Relaxed structures from a DFT study of atomic H adsorbed on Mo(321) precovered with 9.0 C per nm²

They can include metastable forms and reference structures, such as a clean host or a free molecule. Learned potentials proposed many of the starting structures, and made any amorphous part.

A slab (C10HMo66), relaxed in rev-vdW-DF2 with the first 30 atoms held:
77
Lattice="9.9571 0 0 -1.9914 11.1768 0 0 0 22.5" pbc="T T F"
Mo 0 0 6
Mo 7.966 1.863 6
Mo 5.974 3.726 6
Mo 3.983 5.588 6
Mo 1.991 7.451 6
Mo 0 9.314 6
Mo 2.987 0.532 6.841
Mo 0.996 2.395 6.841
Mo 8.961 4.258 6.841
Mo 6.97 6.121 6.841
Mo 4.978 7.983 6.841
Mo 2.987 9.846 6.841
Mo 5.974 1.065 7.683
Mo 3.983 2.927 7.683
Mo 1.991 4.79 7.683
Mo 0 6.653 7.683
Mo 7.966 8.516 7.683
Mo 5.974 10.379 7.683
Mo 8.961 1.597 8.525
Mo 6.97 3.46 8.525
Mo 4.978 5.322 8.525
Mo 2.987 7.185 8.525
Mo 0.996 9.048 8.525
Mo -0.996 10.911 8.525
Mo 3.983 0.266 9.366
Mo 1.991 2.129 9.366
Mo 0 3.992 9.366
Mo 7.966 5.854 9.366
Mo 5.974 7.717 9.366
Mo 3.983 9.58 9.366
Mo 0.997 6.367 10.133
Mo -1.031 8.235 10.079
Mo 6.941 10.079 10.124
Mo 6.933 0.798 10.181
Mo 3.018 4.522 10.212
Mo 4.972 2.648 10.27
Mo 0.1 1.344 11.048
Mo 2.075 8.801 10.999
Mo 0.069 10.656 11.023
Mo 8.027 3.2 11.057
Mo 6.039 5.026 11.131
Mo 4.029 6.905 11.109
Mo 1.033 3.704 11.827
Mo 4.97 0.016 12.007
Mo 2.963 1.8 11.971
Mo -0.961 5.605 12.001
Mo 6.953 7.391 12.002
Mo 4.949 9.273 11.996
Mo -0.001 8.043 12.424
Mo 8.15 0.433 12.509
Mo 8.02 9.795 12.532
Mo 1.918 6.185 12.665
Mo 4.022 4.23 12.818
Mo 6.347 2.306 12.904
Mo 8.976 3.197 13.627
Mo 2.486 8.866 13.663
Mo 6.679 4.972 13.752
Mo 4.491 6.847 13.799
Mo 0.296 10.594 13.915
Mo 1.87 3.432 14.205
C 8.713 5.186 14.246
C 0.952 7.608 14.23
C 4.427 8.912 14.216
C 2.381 10.851 14.205
C 1.998 1.38 14.263
C 7.857 1.564 14.32
Mo 4.114 1.728 14.301
C 5.316 3.474 14.278
C 2.985 5.384 14.284
C 6.501 6.984 14.262
Mo -0.075 0.728 14.422
Mo 8.57 7.29 14.368
Mo 6.465 9.029 14.421
Mo 4.437 11.027 14.367
C -1.538 9.818 14.673
Mo 0.662 5.598 14.815
H 0.977 4.035 15.787

A slab (C10HMo66), relaxed in rev-vdW-DF2 with the first 30 atoms held:
77
Lattice="9.9571 0 0 -1.9914 11.1768 0 0 0 22.5" pbc="T T F"
Mo 0 0 6
Mo 7.966 1.863 6
Mo 5.974 3.726 6
Mo 3.983 5.588 6
Mo 1.991 7.451 6
Mo 0 9.314 6
Mo 2.987 0.532 6.841
Mo 0.996 2.395 6.841
Mo 8.961 4.258 6.841
Mo 6.97 6.121 6.841
Mo 4.978 7.983 6.841
Mo 2.987 9.846 6.841
Mo 5.974 1.065 7.683
Mo 3.983 2.927 7.683
Mo 1.991 4.79 7.683
Mo 0 6.653 7.683
Mo 7.966 8.516 7.683
Mo 5.974 10.379 7.683
Mo 8.961 1.597 8.525
Mo 6.97 3.46 8.525
Mo 4.978 5.322 8.525
Mo 2.987 7.185 8.525
Mo 0.996 9.048 8.525
Mo -0.996 10.911 8.525
Mo 3.983 0.266 9.366
Mo 1.991 2.129 9.366
Mo 0 3.992 9.366
Mo 7.966 5.854 9.366
Mo 5.974 7.717 9.366
Mo 3.983 9.58 9.366
Mo 0.984 6.368 10.092
Mo -1.022 8.238 10.121
Mo 6.942 10.084 10.143
Mo 6.932 0.805 10.191
Mo 3.034 4.494 10.177
Mo 4.972 2.643 10.28
Mo 0.089 1.339 11.041
Mo 2.08 8.787 11.018
Mo 0.073 10.645 11.041
Mo 8.021 3.218 11.072
Mo 6.051 5.032 11.134
Mo 4.067 6.903 11.057
Mo 1.002 3.7 11.814
Mo 2.965 1.811 11.948
Mo 4.963 0.001 12.02
Mo -0.957 5.629 12.028
Mo 6.959 7.429 12.001
Mo 4.939 9.28 11.996
Mo 8.155 0.459 12.52
Mo 1.995 6.109 12.462
Mo 0.067 8.034 12.485
Mo 8.035 9.833 12.574
Mo 4.008 4.236 12.832
Mo 6.343 2.335 12.916
Mo 8.922 3.318 13.768
Mo 6.702 5.014 13.776
Mo 4.44 6.862 13.773
Mo 2.39 8.844 13.774
Mo 0.238 10.489 14.079
Mo 1.774 3.422 14.171
C 6.432 7.01 14.239
C 4.352 8.901 14.235
C 2.35 10.878 14.163
C 1.987 1.366 14.287
C 7.833 1.571 14.325
Mo 4.071 1.738 14.267
C 5.319 3.515 14.267
C 2.851 5.342 14.271
C 8.819 5.375 14.269
Mo 8.499 7.502 14.421
Mo 6.387 9.071 14.406
Mo 4.391 11.031 14.354
Mo -0.066 0.794 14.476
Mo 0.819 6.107 14.585
C 0.613 8.193 14.608
C -1.7 9.902 14.775
H 0.143 2.771 15.127

A slab (C10HMo66), relaxed in rev-vdW-DF2 with the first 30 atoms held:
77
Lattice="9.9571 0 0 -1.9914 11.1768 0 0 0 22.5" pbc="T T F"
Mo 0 0 6
Mo 7.966 1.863 6
Mo 5.974 3.726 6
Mo 3.983 5.588 6
Mo 1.991 7.451 6
Mo 0 9.314 6
Mo 2.987 0.532 6.841
Mo 0.996 2.395 6.841
Mo 8.961 4.258 6.841
Mo 6.97 6.121 6.841
Mo 4.978 7.983 6.841
Mo 2.987 9.846 6.841
Mo 5.974 1.065 7.683
Mo 3.983 2.927 7.683
Mo 1.991 4.79 7.683
Mo 0 6.653 7.683
Mo 7.966 8.516 7.683
Mo 5.974 10.379 7.683
Mo 8.961 1.597 8.525
Mo 6.97 3.46 8.525
Mo 4.978 5.322 8.525
Mo 2.987 7.185 8.525
Mo 0.996 9.048 8.525
Mo -0.996 10.911 8.525
Mo 3.983 0.266 9.366
Mo 1.991 2.129 9.366
Mo 0 3.992 9.366
Mo 7.966 5.854 9.366
Mo 5.974 7.717 9.366
Mo 3.983 9.58 9.366
Mo 0.989 6.368 10.096
Mo -1.019 8.241 10.119
Mo 6.942 10.083 10.14
Mo 6.928 0.804 10.185
Mo 3.035 4.494 10.184
Mo 4.975 2.643 10.275
Mo 0.086 1.336 11.049
Mo 2.082 8.788 11.014
Mo 0.072 10.643 11.036
Mo 8.025 3.221 11.077
Mo 6.047 5.032 11.141
Mo 4.063 6.903 11.054
Mo 1.005 3.697 11.825
Mo 2.965 1.804 11.945
Mo 4.959 0.001 12.025
Mo -0.952 5.649 12.018
Mo 6.957 7.427 11.995
Mo 4.937 9.282 11.993
Mo 8.13 0.448 12.507
Mo 1.994 6.111 12.469
Mo 0.073 8.044 12.486
Mo 8.036 9.829 12.575
Mo 4.003 4.23 12.846
Mo 6.345 2.328 12.93
Mo 8.913 3.329 13.689
Mo 6.696 5.008 13.781
Mo 4.445 6.883 13.77
Mo 2.391 8.848 13.779
Mo 0.243 10.503 14.085
Mo 1.799 3.474 14.202
C 8.812 5.368 14.242
C 6.442 7.011 14.216
C 4.365 8.915 14.238
C 2.351 10.886 14.18
C 1.957 1.405 14.304
C 7.864 1.602 14.311
Mo 4.045 1.741 14.274
C 5.318 3.51 14.269
C 2.923 5.403 14.259
Mo -0.075 0.793 14.402
Mo 8.525 7.464 14.411
Mo 6.406 9.058 14.414
Mo 4.394 11.029 14.352
Mo 0.864 6.069 14.634
C 0.609 8.196 14.603
C -1.699 9.923 14.769
H 0.829 4.395 15.532

A slab (C10HMo66), relaxed in rev-vdW-DF2 with the first 30 atoms held:
77
Lattice="9.9571 0 0 -1.9914 11.1768 0 0 0 22.5" pbc="T T F"
Mo 0 0 6
Mo 7.966 1.863 6
Mo 5.974 3.726 6
Mo 3.983 5.588 6
Mo 1.991 7.451 6
Mo 0 9.314 6
Mo 2.987 0.532 6.841
Mo 0.996 2.395 6.841
Mo 8.961 4.258 6.841
Mo 6.97 6.121 6.841
Mo 4.978 7.983 6.841
Mo 2.987 9.846 6.841
Mo 5.974 1.065 7.683
Mo 3.983 2.927 7.683
Mo 1.991 4.79 7.683
Mo 0 6.653 7.683
Mo 7.966 8.516 7.683
Mo 5.974 10.379 7.683
Mo 8.961 1.597 8.525
Mo 6.97 3.46 8.525
Mo 4.978 5.322 8.525
Mo 2.987 7.185 8.525
Mo 0.996 9.048 8.525
Mo -0.996 10.911 8.525
Mo 3.983 0.266 9.366
Mo 1.991 2.129 9.366
Mo 0 3.992 9.366
Mo 7.966 5.854 9.366
Mo 5.974 7.717 9.366
Mo 3.983 9.58 9.366
Mo 0.981 6.371 10.091
Mo -1.024 8.242 10.126
Mo 6.943 10.081 10.145
Mo 6.931 0.801 10.2
Mo 3.037 4.501 10.175
Mo 4.981 2.643 10.276
Mo 0.083 1.332 11.028
Mo 2.066 8.794 11.016
Mo 0.062 10.654 11.047
Mo 8.027 3.208 11.084
Mo 6.049 5.022 11.146
Mo 4.059 6.901 11.055
Mo 1.01 3.689 11.798
Mo 2.994 1.827 11.916
Mo 4.955 0.003 12.026
Mo -0.965 5.621 12.022
Mo 6.948 7.43 12.003
Mo 4.933 9.278 11.994
Mo 8.158 0.432 12.519
Mo 1.985 6.113 12.457
Mo 0.048 8.031 12.491
Mo 8.034 9.851 12.6
Mo 3.994 4.232 12.865
Mo 6.353 2.303 12.974
Mo 8.986 3.266 13.717
Mo 6.709 5.006 13.764
Mo 4.419 6.856 13.761
Mo 2.371 8.846 13.76
Mo 1.745 3.373 14.172
C 5.287 3.477 14.242
C 8.819 5.315 14.25
C 6.417 6.982 14.225
C 4.334 8.895 14.21
Mo 0.208 10.465 14.165
C 2.325 10.87 14.173
C 7.865 1.582 14.319
Mo 3.977 1.701 14.272
C 2.825 5.32 14.268
Mo 8.484 7.46 14.42
Mo 6.364 9.046 14.405
Mo 4.381 11.032 14.352
C 1.888 1.335 14.581
Mo 0.816 6.081 14.582
C 0.596 8.172 14.608
Mo -0.101 0.739 14.686
C -1.724 9.843 14.794
H 9.425 0.614 16.344

A slab (C10HMo66), relaxed in rev-vdW-DF2 with the first 30 atoms held:
77
Lattice="9.9571 0 0 -1.9914 11.1768 0 0 0 22.5" pbc="T T F"
Mo 0 0 6
Mo 7.966 1.863 6
Mo 5.974 3.726 6
Mo 3.983 5.588 6
Mo 1.991 7.451 6
Mo 0 9.314 6
Mo 2.987 0.532 6.841
Mo 0.996 2.395 6.841
Mo 8.961 4.258 6.841
Mo 6.97 6.121 6.841
Mo 4.978 7.983 6.841
Mo 2.987 9.846 6.841
Mo 5.974 1.065 7.683
Mo 3.983 2.927 7.683
Mo 1.991 4.79 7.683
Mo 0 6.653 7.683
Mo 7.966 8.516 7.683
Mo 5.974 10.379 7.683
Mo 8.961 1.597 8.525
Mo 6.97 3.46 8.525
Mo 4.978 5.322 8.525
Mo 2.987 7.185 8.525
Mo 0.996 9.048 8.525
Mo -0.996 10.911 8.525
Mo 3.983 0.266 9.366
Mo 1.991 2.129 9.366
Mo 0 3.992 9.366
Mo 7.966 5.854 9.366
Mo 5.974 7.717 9.366
Mo 3.983 9.58 9.366
Mo 0.985 6.369 10.089
Mo -1.023 8.241 10.119
Mo 6.943 10.088 10.145
Mo 6.931 0.805 10.199
Mo 3.038 4.497 10.178
Mo 4.978 2.647 10.28
Mo 0.089 1.327 11.042
Mo 2.073 8.791 11.012
Mo 0.06 10.642 11.048
Mo 8.031 3.209 11.083
Mo 6.049 5.023 11.145
Mo 4.063 6.908 11.06
Mo 1.01 3.697 11.8
Mo 2.979 1.819 11.931
Mo 4.941 0.013 12.002
Mo -0.963 5.627 12.007
Mo 6.957 7.417 11.994
Mo 4.946 9.291 12.016
Mo 8.141 0.448 12.542
Mo 1.99 6.106 12.458
Mo 0.061 8.023 12.476
Mo 8.01 9.818 12.583
Mo 4.012 4.232 12.861
Mo 6.365 2.324 12.954
Mo 9.002 3.328 13.738
Mo 2.379 8.849 13.745
Mo 6.713 5.02 13.775
Mo 4.43 6.85 13.756
C 4.351 8.894 14.115
Mo 0.263 10.495 14.063
C 2.392 10.883 14.145
Mo 1.774 3.425 14.156
C 6.432 7.015 14.223
C 7.906 1.645 14.328
Mo 4.041 1.714 14.264
C 5.316 3.493 14.263
C 8.822 5.348 14.267
C 2.862 5.352 14.27
C 1.935 1.37 14.395
Mo 8.482 7.493 14.406
Mo 4.452 11.046 14.43
Mo -0.072 0.723 14.51
Mo 6.363 9.089 14.484
Mo 0.817 6.094 14.581
C 0.611 8.176 14.591
C -1.653 9.856 14.754
H 5.711 10.408 15.71

A slab (C10Mo66), relaxed in rev-vdW-DF2 with the first 30 atoms held:
76
Lattice="9.9571 0 0 -1.9914 11.1768 0 0 0 22.5" pbc="T T F"
Mo 0 0 6
Mo 7.966 1.863 6
Mo 5.974 3.726 6
Mo 3.983 5.588 6
Mo 1.991 7.451 6
Mo 0 9.314 6
Mo 2.987 0.532 6.841
Mo 0.996 2.395 6.841
Mo 8.961 4.258 6.841
Mo 6.97 6.121 6.841
Mo 4.978 7.983 6.841
Mo 2.987 9.846 6.841
Mo 5.974 1.065 7.683
Mo 3.983 2.927 7.683
Mo 1.991 4.79 7.683
Mo 0 6.653 7.683
Mo 7.966 8.516 7.683
Mo 5.974 10.379 7.683
Mo 8.961 1.597 8.525
Mo 6.97 3.46 8.525
Mo 4.978 5.322 8.525
Mo 2.987 7.185 8.525
Mo 0.996 9.048 8.525
Mo -0.996 10.911 8.525
Mo 3.983 0.266 9.366
Mo 1.991 2.129 9.366
Mo 0 3.992 9.366
Mo 7.966 5.854 9.366
Mo 5.974 7.717 9.366
Mo 3.983 9.58 9.366
Mo 0.984 6.369 10.091
Mo -1.022 8.239 10.122
Mo 6.942 10.084 10.145
Mo 6.931 0.803 10.194
Mo 3.037 4.497 10.177
Mo 4.977 2.642 10.277
Mo 0.087 1.331 11.046
Mo 2.077 8.789 11.017
Mo 0.073 10.645 11.043
Mo 8.025 3.216 11.08
Mo 6.048 5.025 11.145
Mo 4.062 6.902 11.056
Mo 1.007 3.696 11.796
Mo 2.98 1.814 11.93
Mo 4.959 0.001 12.026
Mo -0.962 5.635 12.017
Mo 6.952 7.425 11.999
Mo 4.936 9.282 11.996
Mo 8.143 0.452 12.523
Mo 1.99 6.111 12.459
Mo 0.063 8.031 12.486
Mo 8.037 9.826 12.582
Mo 3.995 4.232 12.859
Mo 6.348 2.321 12.951
Mo 8.963 3.308 13.722
Mo 6.699 5.01 13.774
Mo 4.423 6.859 13.77
Mo 2.379 8.847 13.77
Mo 1.758 3.418 14.149
Mo 0.228 10.475 14.116
C 6.422 6.994 14.23
C 4.342 8.898 14.232
C 2.34 10.876 14.173
C 7.868 1.604 14.331
Mo 4.019 1.717 14.272
C 5.3 3.494 14.261
C 8.815 5.341 14.26
C 2.854 5.351 14.274
C 1.928 1.365 14.397
Mo 8.488 7.475 14.415
Mo 6.374 9.054 14.406
Mo 4.387 11.026 14.354
Mo -0.093 0.751 14.463
Mo 0.82 6.09 14.582
C 0.601 8.175 14.608
C -1.713 9.871 14.786
